Relaxed structures: R-3m Ba3P2O8(0001) on P63/mmc MoS2(0001)

1 cell of Ba3P2O8(0001) on 3 of MoS2(0001), with [11-20] along [1-100]; the film is strained by −1.4% and −1.4% in the plane and +1.2% along its normal. The learned potential PET-MAD placed the film on the substrate, for up to three pairs of terminations. DFT then relaxed up to 6 Å on each side of the interface, with the rest of the substrate held and the rest of the film rigid, and the same atoms of each slab alone.

The strained slab of R-3m Ba3P2O8(0001) alone (9 Ba, 24 O and 6 P atoms), relaxed in r2SCAN+rVV10:
39
Lattice="0 5.4989 0 -4.7622 -2.7494 0 0 0 33.6" pbc="T T F"
Ba -1.535 1.108 7.224
O -3.987 -0.144 7.644
O -3.988 2.36 7.644
O -1.393 3.856 7.648
P -4.709 1.108 8.19
Ba -3.125 -1.641 9.722
O -4.706 1.107 9.732
O -1.532 1.108 9.78
P -1.535 1.108 11.321
O -2.262 -0.15 11.848
O -0.082 1.107 11.85
O -2.261 2.367 11.847
Ba -4.71 1.108 12.393
Ba -3.123 -1.643 14.145
O -0.82 -0.154 14.692
O -2.984 1.12 14.692
O -0.799 2.356 14.693
P -1.534 1.107 15.231
O -3.12 -1.641 16.827
Ba -4.709 1.108 16.795
O -1.534 1.106 16.765
P -3.121 -1.641 18.36
O -3.837 -0.381 18.898
O -3.857 2.608 18.898
O -1.671 3.844 18.898
Ba -1.535 1.108 19.447
Ba -4.71 1.106 21.199
O -4.571 -1.63 21.746
O -2.386 -0.393 21.747
O -2.407 2.595 21.746
P -3.122 -1.643 22.277
O -3.121 -1.645 23.817
O -4.714 1.102 23.846
Ba -1.533 1.111 23.871
P -4.71 1.106 25.388
O -3.264 1.103 25.929
O -0.673 2.608 25.938
O -0.665 5.11 25.931
Ba -3.124 -1.642 26.383
